Relaxed surfaces of UReB4 (P2/m)

Miller indices refer to the conventional cell with roughly a = 6.0 Å, b = 3.7 Å, c = 8.5 Å, beta = 91.4°. A slab's termination, or an adsorbate's site, needn't be the most stable one. Unless it was free, the lattice is the bulk crystal's, which may come from another functional.

A (102) slab (72 B, 18 Re and 18 U atoms, net moment 0.6 μB), relaxed in r2SCAN:
108
Lattice="7.2982 0 0 3.6491 14.6482 0 0 0 26.1986" pbc="T T F"
B 5.479 11.107 7.804
B 9.117 11.107 7.804
U 3.649 9.191 7.906
U 7.298 9.22 7.92
B 5.448 12.758 7.947
B 9.149 12.758 7.947
Re 3.649 14.513 8.571
B 5.475 7.525 8.912
B 9.122 7.525 8.912
Re 3.649 11.984 8.897
Re 7.298 12.069 8.92
U 3.649 2.546 9.296
U 7.298 2.627 9.366
B 5.607 13.617 9.357
B 8.99 13.617 9.357
B 5.473 10.635 9.497
B 9.124 10.635 9.497
B 1.725 0.631 9.659
B 5.573 0.631 9.659
B 1.83 6.028 9.799
B 5.468 6.028 9.799
B 1.866 4.366 9.875
B 5.432 4.366 9.875
B 5.472 8.96 9.956
B 9.124 8.96 9.956
Re 3.649 7.531 10.286
Re 7.298 7.53 10.284
B 5.487 12.162 10.534
B 9.11 12.162 10.534
B 1.833 1.521 11.132
B 5.465 1.521 11.132
B 1.844 3.283 11.153
B 5.454 3.283 11.153
U 3.649 14.081 11.316
U 7.298 14.138 11.285
Re 3.649 4.911 11.43
Re 7.298 4.901 11.427
B 1.823 6.535 11.532
B 5.475 6.535 11.532
U 3.649 10.35 11.472
U 7.298 10.364 11.45
B 5.473 8.346 11.596
B 9.123 8.346 11.596
B 5.482 12.299 12.292
B 9.115 12.299 12.292
Re 3.649 2.3 12.394
Re 7.298 2.308 12.392
B 1.808 0.915 12.846
B 5.49 0.915 12.846
B 1.822 3.833 12.804
B 5.476 3.833 12.804
B 1.824 5.542 13.011
B 5.474 5.542 13.011
U 3.649 7.374 13.099
U 7.298 7.374 13.099
B 5.474 9.205 13.188
B 9.122 9.205 13.188
B 5.476 10.915 13.395
B 9.12 10.915 13.395
B 5.49 13.832 13.353
B 9.106 13.832 13.353
Re 3.649 12.447 13.805
Re 7.298 12.44 13.807
B 1.817 2.449 13.907
B 5.482 2.449 13.907
B 1.825 6.401 14.603
B 5.473 6.401 14.603
U 3.649 4.397 14.727
U 7.298 4.384 14.748
B 5.475 8.212 14.667
B 9.121 8.212 14.667
Re 3.649 9.837 14.769
Re 7.298 9.846 14.772
U 7.298 0.609 14.913
U 3.649 0.666 14.883
B 5.454 11.464 15.046
B 9.142 11.464 15.046
B 5.465 13.226 15.067
B 9.131 13.226 15.067
B 1.811 2.585 15.665
B 5.487 2.585 15.665
Re 3.649 7.216 15.912
Re 7.298 7.217 15.915
B 1.826 5.788 16.243
B 5.472 5.788 16.243
B 5.432 10.382 16.324
B 9.165 10.382 16.324
B 5.468 8.719 16.4
B 9.128 8.719 16.4
B 5.573 14.116 16.54
B 9.023 14.116 16.54
B 1.826 4.112 16.702
B 5.473 4.112 16.702
B 1.692 1.13 16.841
B 5.607 1.13 16.841
U 7.298 12.12 16.833
U 3.649 12.201 16.903
Re 7.298 2.678 17.279
Re 3.649 2.763 17.301
B 1.823 7.222 17.287
B 5.475 7.222 17.287
Re 3.649 0.234 17.628
B 1.851 1.989 18.251
B 5.448 1.989 18.251
U 7.298 5.528 18.278
U 3.649 5.556 18.293
B 1.819 3.64 18.395
B 5.479 3.64 18.395

A (11-2) slab (120 B, 30 Re and 30 U atoms, net moment 2.6 μB), relaxed in r2SCAN:
180
Lattice="7.0269 0 0 -0.4513 21.0748 0 0 0 27.9541" pbc="T T F"
B 1.203 13.625 7.952
B 4.872 3.108 8.08
B 0.039 12.439 8.084
B 3.76 1.895 8.172
Re 6.314 14.581 8.176
Re 5.755 1.016 8.411
Re 2.03 11.516 8.412
B 3.666 9.969 8.455
B -0.092 20.525 8.463
U 0.2 3.431 8.62
U 3.52 13.975 8.634
B 4.972 4.644 8.934
B 6.302 5.766 8.945
U 3.909 7.263 8.901
B 1.27 15.191 8.909
B 2.57 16.325 8.932
U 0.145 17.787 8.875
B 2.362 2.085 9.045
B 1.225 7.854 9.007
U 6.508 10.009 9.038
B 5.665 12.603 9.001
B 4.497 18.428 9.016
U 2.743 20.584 9.033
B 2.158 9.317 9.119
B 5.431 19.883 9.148
B 0.92 0.929 9.217
B 4.212 11.464 9.178
B 6.655 7.333 9.538
B 2.911 17.892 9.531
Re 4.632 16.388 9.73
Re 1.337 5.812 9.774
B 2.342 3.62 10.033
B 3.556 4.852 9.985
B 5.633 14.114 10.13
B -0.114 15.407 10.106
Re 4.503 2.712 10.249
Re 0.759 13.207 10.198
B 2.905 11.941 10.341
B 5.514 0.032 10.412
B 6.648 1.402 10.355
B 1.775 10.561 10.404
Re 3.948 9.65 10.676
Re 0.195 20.189 10.688
B 5.655 8.102 10.866
B 1.925 18.646 10.87
B 1.059 3.985 11.214
B 4.323 14.526 11.225
B 3.135 6.078 11.274
B 6.404 16.649 11.289
B 6.67 2.864 11.374
U 5.796 5.426 11.444
B 2.924 13.398 11.371
U 2.063 15.98 11.449
B 4.155 0.306 11.461
U 1.898 1.564 11.467
B 0.422 10.832 11.462
U 5.176 12.077 11.468
B 4.072 7.522 11.634
U 1.346 8.21 11.567
B 0.33 18.077 11.634
U 4.639 18.763 11.58
B 6.072 9.646 11.664
B 2.333 20.194 11.657
B 1.504 5.509 12.062
B 4.775 16.062 12.057
Re 3.186 3.971 12.313
Re 6.478 14.514 12.304
B 4.199 1.756 12.526
B 0.453 12.296 12.525
Re 6.335 0.641 12.644
B 5.399 3.023 12.561
Re 2.592 11.19 12.64
B 1.66 13.557 12.565
B 3.637 8.745 12.85
B 4.814 10.026 12.909
B -0.097 19.293 12.862
B 1.078 20.573 12.895
Re 5.811 7.83 13.187
Re 2.071 18.375 13.189
B 0.526 6.274 13.354
B 3.808 16.819 13.357
B 2.946 2.137 13.757
B 4.985 4.246 13.8
B 6.23 12.681 13.755
B 1.239 14.788 13.793
B 1.526 0.953 13.947
U 0.663 3.571 13.902
U 3.947 14.12 13.903
B 2.366 8.989 13.995
U 0.076 10.241 13.977
B 4.813 11.493 13.959
B 5.653 19.529 14.007
U 3.364 20.779 13.977
U 3.233 6.363 14.051
U 6.517 16.912 14.052
B 5.94 5.695 14.161
B 0.949 7.801 14.199
B 2.194 16.237 14.154
B 4.234 18.346 14.197
B 3.372 3.664 14.597
B 6.653 14.209 14.6
Re 5.108 2.107 14.765
Re 1.368 12.652 14.767
B 2.366 10.457 15.045
B 0.249 1.19 15.092
B 3.542 11.737 15.104
B 5.65 20.985 15.059
Re 4.588 9.293 15.314
Re 0.845 19.842 15.31
B 5.519 6.926 15.39
B 6.727 8.187 15.429
B 1.78 17.46 15.394
B 2.981 18.727 15.428
Re 0.701 5.969 15.65
Re 3.993 16.512 15.641
B 2.405 4.421 15.897
B 5.676 14.974 15.892
B 4.846 0.289 16.297
B 6.849 2.406 16.32
B 1.107 10.837 16.29
B 3.108 12.961 16.32
U 2.541 1.72 16.374
U 5.834 12.273 16.387
U 5.116 4.503 16.505
U 2.004 8.405 16.486
B 6.758 9.65 16.492
U 1.384 15.057 16.51
U 5.282 18.919 16.487
B 3.024 20.177 16.493
B 4.255 7.085 16.583
B 0.51 17.619 16.58
B 0.775 3.833 16.665
B 2.856 5.957 16.729
B 4.044 14.405 16.68
B 6.12 16.498 16.74
B 5.255 1.836 17.084
B 1.525 12.38 17.088
Re 6.984 0.294 17.266
Re 3.231 10.833 17.279
B 1.666 20.45 17.542
B 4.274 8.542 17.613
B 5.405 9.921 17.55
B 0.531 19.081 17.599
Re 2.676 17.771 17.705
B 0.267 5.075 17.848
B 1.547 6.369 17.824
Re 6.42 7.275 17.756
B 4.838 16.862 17.921
B 3.624 15.631 17.969
Re 2.547 4.095 18.224
Re 5.843 14.671 18.18
B 4.269 2.591 18.423
B 0.525 13.149 18.416
B 6.259 19.554 18.737
B 1.748 0.6 18.806
B 2.967 9.019 18.776
B 5.021 11.166 18.835
B 2.683 2.055 18.938
U 0.672 10.474 18.916
B 5.955 12.629 18.947
B 4.817 18.398 18.909
U 3.985 20.974 18.921
B 4.61 4.157 19.022
B 5.91 5.291 19.045
B 1.514 7.88 18.953
B 0.877 14.716 19.009
B 2.208 15.839 19.02
U 0.008 2.695 19.079
U 3.27 13.22 19.053
U 3.66 6.507 19.32
U -0.047 17.051 19.334
Re 5.149 8.967 19.542
B 3.514 10.514 19.499
Re 1.425 19.467 19.543
B -0.206 21.032 19.491
Re 0.866 5.902 19.779
B 3.42 18.588 19.782
B 0.113 8.044 19.87
B 2.308 17.375 19.874
B 5.976 6.858 20.002

A (010) slab (72 B, 18 Re and 18 U atoms), relaxed in r2SCAN with the first 36 atoms held:
108
Lattice="10.349 0 0 -3.449 9.8303 0 0 0 24.5427" pbc="T T F"
Re 5.174 0 11.359
Re 2.328 0.164 11.359
U -0.091 1.9 11.359
U 6.899 2.458 11.359
U 3.54 3.015 11.359
Re 1.122 4.751 11.359
Re -1.724 4.915 11.359
Re 5.778 5.079 11.359
U 3.359 6.815 11.359
U 0 7.373 11.359
U 6.99 7.93 11.359
Re 4.572 9.666 11.359
B 0.884 0.073 13.184
B 6.648 0.713 13.184
B 3.644 1.019 13.184
B 8.342 1.32 13.184
B 1.969 1.611 13.184
B 5.198 1.765 13.184
B 8.601 3.15 13.184
B 1.481 3.305 13.184
B 5.456 3.595 13.184
B -0.194 3.896 13.184
B 7.151 4.202 13.184
B 2.566 4.842 13.184
B 4.334 4.988 13.184
B -0.251 5.628 13.184
B 7.094 5.934 13.184
B 1.443 6.235 13.184
B 5.419 6.526 13.184
B -1.701 6.68 13.184
B 1.702 8.065 13.184
B 4.931 8.22 13.184
B -1.442 8.51 13.184
B 3.256 8.811 13.184
B 0.252 9.117 13.184
B 6.016 9.758 13.184
U 6.899 2.458 7.446
U 0 7.373 7.446
U 0.008 1.877 7.649
U 3.442 3.038 7.649
U 3.458 6.793 7.649
U 6.892 7.953 7.649
Re 2.433 0.11 7.841
Re 1.017 4.806 7.841
Re 5.883 5.025 7.841
Re 4.467 9.721 7.841
Re 5.174 0 8.113
Re -1.724 4.915 8.113
B 0.882 0.059 9.539
B 8.36 1.335 9.51
B 1.957 1.601 9.527
B 5.204 1.802 9.521
B 8.595 3.113 9.521
B 1.493 3.314 9.527
B 5.439 3.58 9.51
B 2.568 4.856 9.539
B 4.332 4.975 9.539
B 1.461 6.25 9.51
B 5.406 6.516 9.527
B -1.695 6.717 9.521
B 1.696 8.029 9.521
B 4.943 8.229 9.527
B -1.46 8.495 9.51
B 6.018 9.771 9.539
B 6.678 0.76 9.568
B 3.653 1.018 9.575
B -0.203 3.897 9.575
B 7.121 4.156 9.568
B -0.221 5.675 9.568
B 7.103 5.934 9.575
B 3.247 8.812 9.575
B 0.222 9.071 9.568
Re 2.401 0.149 14.937
Re 1.049 4.767 14.937
Re 5.851 5.064 14.937
Re 4.499 9.682 14.937
Re 5.174 0 15.029
Re -1.724 4.915 15.029
U -0.073 1.9 15.117
U 6.899 2.458 15.065
U 3.523 3.015 15.117
U 3.377 6.815 15.117
U 0 7.373 15.065
U 6.973 7.93 15.117
B 0.892 0.065 16.649
B 1.931 1.593 16.619
B 1.519 3.322 16.619
B 2.558 4.85 16.649
B 4.342 4.98 16.649
B 5.381 6.508 16.619
B 4.969 8.237 16.619
B 6.008 9.766 16.649
B 3.697 0.962 16.743
B 8.349 1.3 16.693
B 5.186 1.782 16.682
B 8.613 3.133 16.682
B 5.45 3.616 16.693
B -0.247 3.953 16.743
B 7.147 5.877 16.743
B 1.45 6.215 16.693
B -1.713 6.697 16.682
B 1.714 8.048 16.682
B -1.449 8.531 16.693
B 3.203 8.869 16.743
B 6.646 0.698 16.801
B 7.153 4.217 16.801
B -0.253 5.613 16.801
B 0.254 9.132 16.801

A (101) slab (72 B, 18 Re and 18 U atoms, net moment 0.5 μB), relaxed in r2SCAN with the first 42 atoms held:
108
Lattice="7.2982 0 0 0 10.349 0 0 0 29.608" pbc="T T F"
U 0 3.45 12.068
U 3.649 3.45 12.068
U 0 0.092 12.625
U 3.649 0.092 12.625
B 1.825 5.152 12.76
B 5.474 5.152 12.76
B 1.825 8.381 12.915
B 5.474 8.381 12.915
B 1.825 2.007 13.205
B 5.474 2.007 13.205
B 1.825 6.706 13.506
B 5.474 6.706 13.506
B 1.825 3.702 13.812
B 5.474 3.702 13.812
Re 0 8.022 14.361
Re 3.649 8.022 14.361
Re 0 5.175 14.525
Re 3.649 5.175 14.525
B 1.825 9.466 14.452
B 5.474 9.466 14.452
B 1.825 0.885 14.598
B 5.474 0.885 14.598
Re 0 2.329 14.689
Re 3.649 2.329 14.689
B 1.825 6.649 15.238
B 5.474 6.649 15.238
B 1.825 3.645 15.545
B 5.474 3.645 15.545
B 1.825 8.343 15.845
B 5.474 8.343 15.845
B 1.825 1.97 16.136
B 5.474 1.97 16.136
B 1.825 5.199 16.29
B 5.474 5.199 16.29
U 0 10.259 16.425
U 3.649 10.259 16.425
U 0 6.9 16.983
U 3.649 6.9 16.983
U 0 3.541 17.54
U 3.649 3.541 17.54
B 1.825 8.602 17.675
B 5.474 8.602 17.675
U 0 7.029 7.829
U 3.649 7.03 7.817
B 1.819 5.077 8.177
B 5.479 5.077 8.177
B 1.824 1.78 8.355
B 5.474 1.78 8.355
B 1.815 8.883 8.368
B 5.483 8.883 8.368
B 1.826 3.383 8.489
B 5.472 3.383 8.489
B 1.825 0.207 8.822
B 5.473 0.207 8.822
Re 0 4.606 9.472
Re 3.649 4.609 9.469
B 1.822 6.064 9.643
B 5.476 6.064 9.643
Re 0 1.658 9.709
Re 3.649 1.662 9.707
B 1.824 7.815 9.749
B 5.475 7.815 9.749
Re 0 9.266 9.762
Re 3.649 9.261 9.758
B 1.824 3.192 10.293
B 5.474 3.192 10.293
B 1.827 0.205 10.617
B 5.471 0.205 10.617
B 1.824 4.898 10.974
B 5.474 4.898 10.974
B 1.824 8.885 11.231
B 5.474 8.885 11.231
B 1.826 1.741 11.411
B 5.473 1.741 11.411
U 0 6.829 11.52
U 3.649 6.83 11.51
B 1.825 1.475 17.837
B 5.474 1.475 17.837
B 1.825 5.468 18.092
B 5.474 5.468 18.092
B 1.824 10.156 18.426
B 5.474 10.156 18.426
B 1.825 7.165 18.742
B 5.474 7.165 18.742
Re 0 1.11 19.337
Re 3.649 1.11 19.338
B 1.825 2.547 19.38
B 5.474 2.547 19.38
B 1.825 4.319 19.443
B 5.474 4.319 19.443
Re 0 8.662 19.393
Re 3.649 8.662 19.391
Re 0 5.791 19.598
Re 3.649 5.791 19.598
B 1.824 10.124 20.171
B 5.474 10.124 20.171
B 1.825 7.061 20.543
B 5.474 7.061 20.543
B 1.825 1.436 20.789
B 5.474 1.436 20.789
B 1.824 5.346 20.904
B 5.474 5.346 20.904
B 1.824 8.663 21.031
B 5.474 8.663 21.031
U 0 3.431 21.271
U 3.649 3.431 21.271
U 0 10.177 22.029
U 3.649 10.177 22.029

A (10-1) slab (72 B, 18 Re and 18 U atoms, net moment 2.5 μB), relaxed in r2SCAN:
108
Lattice="7.2982 0 0 0 10.4178 0 0 0 30.068" pbc="T T F"
Re 3.649 5.015 8.069
U 0 8.612 8.324
U 3.649 8.608 8.336
B 2.054 3.595 8.376
B 5.245 3.595 8.376
B 1.83 0.092 8.728
B 5.468 0.092 8.728
B 1.896 6.75 8.832
B 5.402 6.75 8.832
B 1.866 1.86 9.157
B 5.432 1.86 9.157
B 1.755 5.086 9.242
B 5.543 5.086 9.242
Re 0 0.615 9.939
U 0 3.433 9.884
Re 3.649 0.609 9.974
U 3.649 3.433 10.188
B 1.83 9.516 10.194
B 5.469 9.516 10.194
Re 0 6.288 10.251
B 1.834 7.768 10.254
B 5.464 7.768 10.254
Re 3.649 6.316 10.362
B 1.792 1.891 10.96
B 5.506 1.891 10.96
B 1.793 5.002 11.11
B 5.505 5.002 11.11
B 1.815 0.255 11.523
B 5.483 0.255 11.523
B 1.824 6.674 11.743
B 5.474 6.674 11.743
B 1.755 3.367 11.948
B 5.543 3.367 11.948
U 0 8.748 12.052
U 3.649 8.749 12.081
Re 0 1.789 12.541
Re 3.649 1.69 12.606
U 0 5.103 13.11
U 3.649 5.081 13.15
B 1.825 0.056 13.219
B 5.473 0.056 13.219
B 1.824 7.137 13.462
B 5.474 7.137 13.462
B 1.801 3.177 13.676
B 5.497 3.177 13.676
B 1.822 8.823 14.056
B 5.476 8.823 14.056
B 1.825 1.534 14.219
B 5.473 1.534 14.219
Re 0 7.545 14.855
Re 3.649 7.531 14.861
B 1.813 6.056 14.994
B 5.486 6.056 14.994
U 0 10.383 15.034
U 3.649 10.383 15.034
B 1.813 4.292 15.074
B 5.486 4.292 15.074
Re 0 2.803 15.213
Re 3.649 2.817 15.207
B 1.825 8.815 15.85
B 5.473 8.815 15.85
B 1.822 1.525 16.012
B 5.476 1.525 16.012
B 1.801 7.171 16.392
B 5.497 7.171 16.392
B 1.824 3.212 16.606
B 5.474 3.212 16.606
B 1.825 10.292 16.849
B 5.473 10.292 16.849
U 3.649 5.267 16.918
U 0 5.246 16.958
Re 0 8.559 17.527
Re 3.649 8.658 17.463
U 0 1.6 18.016
U 3.649 1.599 17.987
B 1.755 6.981 18.12
B 5.543 6.981 18.12
B 1.824 3.674 18.325
B 5.474 3.674 18.325
B 1.815 10.093 18.545
B 5.483 10.093 18.545
B 1.793 5.346 18.958
B 5.505 5.346 18.958
B 1.792 8.458 19.108
B 5.506 8.458 19.108
Re 3.649 4.033 19.706
B 1.834 2.581 19.814
B 5.464 2.581 19.814
Re 0 4.06 19.817
B 1.83 0.832 19.874
B 5.469 0.832 19.874
U 3.649 6.915 19.88
Re 0 9.734 20.129
Re 3.649 9.739 20.095
U 0 6.915 20.184
B 1.755 5.262 20.826
B 5.543 5.262 20.826
B 1.866 8.488 20.911
B 5.432 8.488 20.911
B 1.896 3.598 21.236
B 5.402 3.598 21.236
B 1.83 10.256 21.34
B 5.468 10.256 21.34
U 0 1.736 21.744
U 3.649 1.74 21.732
B 2.054 6.753 21.692
B 5.245 6.753 21.692
Re 3.649 5.334 21.999

A (012) slab (96 B, 24 Re and 24 U atoms), relaxed in r2SCAN with the first 56 atoms held:
144
Lattice="12.0102 0 0 -5.9456 11.181 0 0 0 26.2955" pbc="T T F"
B 1.574 1.264 11.207
B 7.579 1.264 11.207
U -4.442 9.682 11.235
U 1.563 9.682 11.235
B 4.463 1.414 11.337
B 10.468 1.414 11.337
B -3.496 7.088 11.409
B 0.627 7.092 11.412
B 2.509 7.088 11.409
B 6.632 7.092 11.412
Re -1.412 10.171 11.657
Re 4.593 10.171 11.657
Re 1.531 5.045 12.057
Re 7.537 5.045 12.057
B -2.39 8.128 12.305
B -0.508 8.125 12.302
B 3.615 8.128 12.305
B 5.497 8.125 12.302
B 1.602 2.621 12.377
B 7.607 2.621 12.377
B 4.49 2.772 12.506
B 10.496 2.772 12.506
U -1.444 5.534 12.478
U 4.561 5.534 12.478
B 0.132 3.408 13.054
B 2.988 3.41 13.057
B 6.137 3.408 13.054
B 8.993 3.41 13.057
U 0.03 0.827 13.239
Re 3.032 0.827 13.239
U 6.035 0.827 13.239
Re 9.037 0.827 13.239
B -2.868 9.424 13.422
B -0.013 9.427 13.424
B 3.137 9.424 13.422
B 5.992 9.427 13.424
U 1.563 7.3 14
U 7.568 7.3 14
B -4.371 10.063 13.972
B 1.634 10.063 13.972
B -1.483 10.213 14.101
B 4.522 10.213 14.101
B 0.627 4.71 14.176
B 2.509 4.706 14.173
B 6.632 4.71 14.176
B 8.514 4.706 14.173
Re -1.412 7.789 14.421
Re 4.593 7.789 14.421
Re 1.531 2.663 14.821
Re 7.537 2.663 14.821
B 1.602 0.239 15.141
B 7.607 0.239 15.141
B -2.39 5.746 15.069
B -0.508 5.743 15.066
B 3.615 5.746 15.069
B 5.497 5.743 15.066
U 0.127 5.465 7.523
U 6.132 5.465 7.523
B -1.372 3.368 7.757
B 4.634 3.368 7.757
B 0.113 2.787 7.917
B 6.118 2.787 7.917
B 3.116 2.861 8.202
B 9.121 2.861 8.202
Re 3.305 5.057 8.284
Re 9.31 5.057 8.284
U 1.568 0.753 8.469
U 7.573 0.753 8.469
B 1.602 3.506 8.458
B 7.607 3.506 8.458
B 0.738 9.345 8.811
B 6.743 9.345 8.811
B -3.573 9.398 8.816
B 2.432 9.398 8.816
Re 4.595 1.428 8.939
Re 10.6 1.428 8.939
Re 1.608 7.422 9.308
Re 7.614 7.421 9.308
B -2.35 10.503 9.487
B -0.469 10.489 9.476
B 3.655 10.503 9.487
B 5.536 10.489 9.476
B 1.581 4.965 9.637
B 7.586 4.965 9.637
U -1.452 7.968 9.667
U 4.554 7.968 9.667
B -1.417 5.333 9.899
B 4.588 5.333 9.9
B 0.177 5.808 10.257
B 6.182 5.808 10.257
U -0.049 3.213 10.438
U 5.956 3.213 10.438
B -2.988 5.8 10.356
B 3.018 5.8 10.356
Re 2.929 3.149 10.486
Re 8.934 3.149 10.486
B -0.042 0.599 10.655
B 3.089 0.599 10.653
B 5.963 0.599 10.655
B 9.094 0.599 10.653
U -1.45 3.165 15.187
U 4.555 3.165 15.187
B 4.491 0.398 15.288
B 10.496 0.398 15.288
B 0.12 1.031 15.808
B 6.125 1.031 15.808
B 2.976 1.088 15.804
B 8.981 1.088 15.804
Re -2.993 9.467 15.964
Re 3.012 9.467 15.964
U 0.091 9.568 15.981
U 6.096 9.568 15.981
B -0.002 7.027 16.228
B 6.003 7.027 16.228
B -2.853 7.053 16.267
B 3.152 7.053 16.267
B 1.612 7.697 16.694
B 7.617 7.697 16.694
U 1.565 4.894 16.802
U 7.57 4.894 16.802
B -1.438 7.757 16.948
B 4.567 7.757 16.948
B 0.63 2.298 17.007
B 2.473 2.317 17.004
B 6.635 2.298 17.007
B 8.479 2.317 17.004
Re -1.423 5.317 17.064
Re 4.583 5.317 17.064
Re 1.566 0.166 17.466
Re 7.571 0.166 17.466
B -0.612 3.384 17.659
B 3.721 3.379 17.66
B 5.393 3.384 17.659
B 9.727 3.379 17.66
B -4.327 9.095 17.861
B 1.678 9.095 17.862
U 4.519 0.8 18.006
U 10.524 0.8 18.006
B -1.413 9.284 17.98
B 4.592 9.284 17.98
B -2.932 9.877 18.29
B 3.074 9.877 18.29
B 0.169 10.007 18.337
B 6.174 10.007 18.337

A (001) slab (96 B, 24 Re and 24 U atoms), relaxed in r2SCAN with the first 72 atoms held:
144
Lattice="7.0269 0 0 -0.553 12.4739 0 0 0 32.3612" pbc="T T F"
B 6.564 1.854 12.06
B 1.146 2.831 12.055
B 4.669 4.972 12.06
B 6.278 5.95 12.055
B 2.774 8.091 12.06
B 4.383 9.068 12.055
B 0.879 11.209 12.06
B 2.488 12.187 12.055
B 3.986 0.287 13.428
B 5.595 1.265 13.424
B 2.091 3.406 13.428
B 3.7 4.383 13.424
B 0.196 6.524 13.428
B 1.805 7.502 13.424
B 5.328 9.643 13.428
B -0.09 10.62 13.424
U 1.285 0.781 13.908
U 6.417 3.899 13.908
U 4.522 7.018 13.908
U 2.627 10.136 13.908
Re 3.874 2.354 14.553
Re 1.979 5.473 14.553
Re 0.084 8.591 14.553
Re 5.216 11.709 14.553
B 3.577 0.039 15.139
B 6.018 1.522 15.143
B 1.682 3.157 15.139
B 4.123 4.64 15.143
B -0.213 6.276 15.139
B 2.228 7.759 15.143
B 4.919 9.394 15.139
B 0.333 10.877 15.143
B 0.398 2.377 15.982
B 5.53 5.495 15.982
B 3.635 8.614 15.982
B 1.74 11.732 15.982
B 4.761 0.758 16.181
B 2.866 3.877 16.181
B 0.971 6.995 16.181
B 6.103 10.114 16.181
U 0.025 0.015 16.977
Re 2.591 1.575 16.977
U 5.157 3.134 16.977
Re 0.696 4.693 16.977
U 3.262 6.252 16.977
Re 5.828 7.812 16.977
U 1.367 9.371 16.977
Re 3.933 10.93 16.977
B 0.421 2.391 17.774
B 5.553 5.509 17.774
B 3.658 8.628 17.774
B 1.763 11.746 17.774
B 4.785 0.773 17.972
B 2.89 3.891 17.972
B 0.995 7.01 17.972
B 6.127 10.128 17.972
B 6.192 1.628 18.812
B 1.606 3.111 18.815
B 4.297 4.746 18.812
B 6.738 6.229 18.815
B 2.402 7.865 18.812
B 4.843 9.348 18.815
B 0.507 10.983 18.812
B 2.948 12.466 18.815
Re 1.309 0.795 19.401
Re 6.441 3.914 19.401
Re 4.546 7.032 19.401
Re 2.651 10.151 19.401
U 3.898 2.369 20.047
U 2.003 5.487 20.047
U 0.108 8.606 20.047
U 5.24 11.724 20.047
B 2.653 3.747 7.913
B 5.89 9.984 7.913
U 0.066 0.008 8.217
U 5.169 3.173 8.217
U 3.303 6.245 8.217
U 1.38 9.41 8.217
Re 2.737 1.736 8.943
Re 0.906 4.748 8.943
Re 5.974 7.973 8.943
Re 4.143 10.985 8.943
B 0.374 2.362 9.324
B 5.555 5.511 9.294
B 3.611 8.599 9.324
B 1.765 11.748 9.294
B 4.783 0.772 9.484
B 0.993 7.008 9.484
B 2.931 3.916 9.615
B 6.168 10.153 9.615
B 6.145 1.599 10.26
B 4.293 4.744 10.3
B 2.355 7.836 10.26
B 0.503 10.981 10.3
B 1.574 3.092 10.38
B 6.718 6.217 10.352
B 4.811 9.328 10.38
B 2.928 12.454 10.352
Re 1.212 0.738 10.904
Re 6.345 3.854 10.904
Re 4.449 6.975 10.904
Re 2.555 10.091 10.904
U 3.845 2.329 11.58
U 1.944 5.458 11.58
U 0.055 8.566 11.58
U 5.18 11.695 11.58
B 6.604 1.878 20.52
B 1.178 2.851 20.495
B 4.728 5.008 20.504
B 6.328 5.98 20.513
B 2.814 8.115 20.52
B 4.415 9.088 20.495
B 0.938 11.245 20.504
B 2.538 12.217 20.513
B 2.156 3.445 21.831
B 3.753 4.416 21.839
B 5.393 9.682 21.831
B -0.037 10.653 21.839
B 4.051 0.327 21.918
B 5.649 1.298 21.926
B 0.262 6.564 21.918
B 1.859 7.535 21.926
U 1.345 0.819 22.33
U 6.478 3.935 22.33
U 4.582 7.056 22.33
U 2.688 10.172 22.33
Re 3.879 2.415 23.013
Re 2.035 5.449 23.013
Re 0.089 8.652 23.013
Re 5.272 11.686 23.013
B 1.758 3.204 23.497
B 4.156 4.66 23.494
B 4.995 9.441 23.497
B 0.366 10.897 23.494
B 3.562 0.03 23.633
B 6.142 1.596 23.636
B -0.228 6.267 23.633
B 2.352 7.833 23.636
B 0.474 2.423 23.98
B 5.438 5.44 23.982
B 3.711 8.66 23.98
B 1.648 11.677 23.982
B 4.852 0.813 24.165
B 1.062 7.05 24.165
